Relaxed structures: Fm-3m Pt(111) on R-3m NaRhO2(0001)

8 cells of Pt(111) on 6 of NaRhO2(0001), with [10-1] along [1-100]; the film is strained by −3.2% and −3.2% in the plane and +4.4% along its normal. The learned potential PET-MAD placed the film on the substrate, for up to three pairs of terminations. DFT then relaxed up to 6 Å on each side of the interface, with the rest of the substrate held and the rest of the film rigid, and the same atoms of each slab alone.

The interface (Na24O48Pt48Rh24), relaxed in r2SCAN+rVV10:
144
Lattice="-4.6662 -2.694 0 4.6662 -8.0821 0 0 0 48" pbc="T T F"
Na -0.025 -7.202 6.767
Na -1.58 -4.508 6.767
Na -3.136 -1.814 6.767
O -1.545 -8.077 8.104
O 1.544 -8.089 8.051
O -3.101 -5.383 8.104
O -0.011 -5.395 8.051
O -4.656 -2.689 8.104
O -1.567 -2.701 8.051
Rh -0.007 -8.983 9.125
Rh -1.562 -6.289 9.125
Rh 1.564 -6.28 9.077
Rh -3.118 -3.595 9.125
Rh 0.008 -3.586 9.077
Rh -1.547 -0.892 9.077
O 0.014 -7.175 10.145
O 3.095 -7.192 10.131
O -1.541 -4.481 10.145
O 1.54 -4.498 10.131
O -3.097 -1.787 10.145
O -0.015 -1.804 10.131
Na -1.553 -8.082 11.615
Na 1.558 -8.084 11.62
Na -3.108 -5.388 11.615
Na 0.002 -5.39 11.62
Na -4.664 -2.694 11.615
Na -1.553 -2.696 11.62
O 0 -8.98 13.105
O -1.555 -6.286 13.105
O 1.555 -6.286 13.105
O -3.111 -3.592 13.105
O 0 -3.592 13.105
O -1.555 -0.898 13.105
Rh 0 -7.184 14.134
Rh 3.111 -7.184 14.134
Rh -1.555 -4.49 14.134
Rh 1.555 -4.49 14.134
Rh -3.111 -1.796 14.134
Rh 0 -1.796 14.134
O 1.555 -8.082 15.163
O 0 -5.388 15.163
O 3.111 -5.388 15.163
O -1.555 -2.694 15.163
O 1.555 -2.694 15.163
O 0 0 15.163
Na 0 -8.98 16.66
Na -1.555 -6.286 16.66
Na 1.555 -6.286 16.66
Na -3.111 -3.592 16.66
Na 0 -3.592 16.66
Na -1.555 -0.898 16.66
O 0 -7.184 18.157
O 3.111 -7.184 18.157
O -1.555 -4.49 18.157
O 1.555 -4.49 18.157
O -3.111 -1.796 18.157
O 0 -1.796 18.157
Rh 1.555 -8.082 19.186
Rh 0 -5.388 19.186
Rh 3.111 -5.388 19.186
Rh -1.555 -2.694 19.186
Rh 1.555 -2.694 19.186
Rh 0 0 19.186
O 0 -8.98 20.215
O -1.555 -6.286 20.215
O 1.555 -6.286 20.215
O -3.111 -3.592 20.215
O 0 -3.592 20.215
O -1.555 -0.898 20.215
Na 0 -7.184 21.715
Na 3.113 -7.183 21.718
Na -1.556 -4.49 21.715
Na 1.556 -4.489 21.718
Na -3.111 -1.796 21.714
Na 0.002 -1.795 21.718
O -1.544 -8.074 23.225
O 1.545 -8.088 23.216
O -3.098 -5.38 23.226
O -0.012 -5.394 23.219
O -4.653 -2.686 23.224
O -1.566 -2.699 23.217
Rh 1.561 -6.283 24.229
Rh 0.005 -3.588 24.23
Rh -1.55 -0.894 24.228
Rh -0.004 -8.982 24.259
Rh -1.562 -6.288 24.26
Rh -3.115 -3.592 24.261
O 1.572 -9.867 25.228
O 0.017 -7.178 25.227
O 3.099 -7.191 25.185
O -1.542 -4.476 25.23
O 1.541 -4.498 25.189
O -0.011 -1.801 25.185
Na 1.579 -8.07 26.73
Na -0.028 -5.411 26.697
Na -1.526 -2.659 26.731
Pt 0.15 -10.545 29.313
Pt 2.491 -9.203 29.337
Pt 0.142 -7.85 29.35
Pt -2.18 -6.502 29.335
Pt 2.492 -6.506 29.315
Pt 0.16 -2.464 29.338
Pt 0.165 -5.154 29.442
Pt -2.186 -3.817 29.363
Pt -0.3 -9.217 31.721
Pt 2.029 -7.858 31.724
Pt -2.631 -5.174 31.743
Pt 2.033 -5.171 31.735
Pt -2.637 -2.472 31.734
Pt -0.301 -1.123 31.721
Pt -0.304 -6.523 31.764
Pt -0.306 -3.809 31.765
Pt 1.901 -9.205 34.099
Pt -0.432 -7.865 34.107
Pt 4.235 -7.86 34.1
Pt 1.901 -6.513 34.105
Pt -0.431 -5.165 34.122
Pt -2.764 -3.818 34.107
Pt 1.903 -3.82 34.113
Pt -0.431 -2.466 34.11
Pt -0.644 -9.209 36.488
Pt 1.689 -7.862 36.488
Pt -0.644 -6.515 36.488
Pt -2.977 -5.168 36.488
Pt 1.689 -5.168 36.488
Pt -0.644 -3.821 36.488
Pt -2.977 -2.474 36.488
Pt -0.644 -1.127 36.488
Pt 0.91 -9.214 38.845
Pt -1.423 -7.867 38.845
Pt 3.243 -7.867 38.845
Pt 0.91 -6.52 38.845
Pt -1.423 -5.173 38.845
Pt -3.756 -3.825 38.845
Pt 0.91 -3.825 38.845
Pt -1.423 -2.478 38.845
Pt 0.128 -10.559 41.247
Pt 2.462 -9.212 41.247
Pt 0.129 -7.865 41.247
Pt -2.205 -6.518 41.247
Pt 2.462 -6.518 41.247
Pt 0.128 -5.171 41.247
Pt -2.205 -3.824 41.247
Pt 0.128 -2.477 41.247

The strained slab of Fm-3m Pt(111) alone (Pt48), relaxed in r2SCAN+rVV10:
48
Lattice="-4.6662 -2.694 0 4.6662 -8.0821 0 0 0 25.6" pbc="T T F"
Pt 0.209 -10.406 6.887
Pt 2.542 -9.059 6.887
Pt 0.209 -7.712 6.887
Pt -2.124 -6.365 6.887
Pt 2.542 -6.365 6.887
Pt 0.209 -5.018 6.887
Pt -2.124 -3.671 6.887
Pt 0.209 -2.324 6.887
Pt 1.527 -8.131 9.27
Pt -0.806 -6.784 9.27
Pt 3.86 -6.784 9.27
Pt 1.527 -5.437 9.27
Pt -0.806 -4.09 9.27
Pt -3.139 -2.743 9.27
Pt 1.527 -2.743 9.27
Pt -0.806 -1.396 9.27
Pt 0.415 -10.049 11.633
Pt 2.748 -8.702 11.633
Pt 0.415 -7.355 11.633
Pt -1.918 -6.008 11.633
Pt 2.748 -6.008 11.633
Pt 0.415 -4.661 11.633
Pt -1.918 -3.314 11.633
Pt 0.415 -1.967 11.633
Pt -0.646 -9.197 14.013
Pt 1.687 -7.85 14.013
Pt -0.646 -6.502 14.013
Pt -2.979 -5.155 14.013
Pt 1.687 -5.155 14.013
Pt -0.646 -3.808 14.013
Pt -2.979 -2.462 14.013
Pt -0.646 -1.114 14.013
Pt 0.908 -9.201 16.37
Pt -1.425 -7.854 16.37
Pt 3.241 -7.854 16.37
Pt 0.908 -6.507 16.37
Pt -1.425 -5.16 16.37
Pt -3.758 -3.813 16.37
Pt 0.908 -3.813 16.37
Pt -1.425 -2.466 16.37
Pt 0.127 -10.547 18.772
Pt 2.46 -9.2 18.772
Pt 0.127 -7.853 18.772
Pt -2.206 -6.506 18.772
Pt 2.46 -6.506 18.772
Pt 0.127 -5.159 18.772
Pt -2.206 -3.812 18.772
Pt 0.127 -2.465 18.772
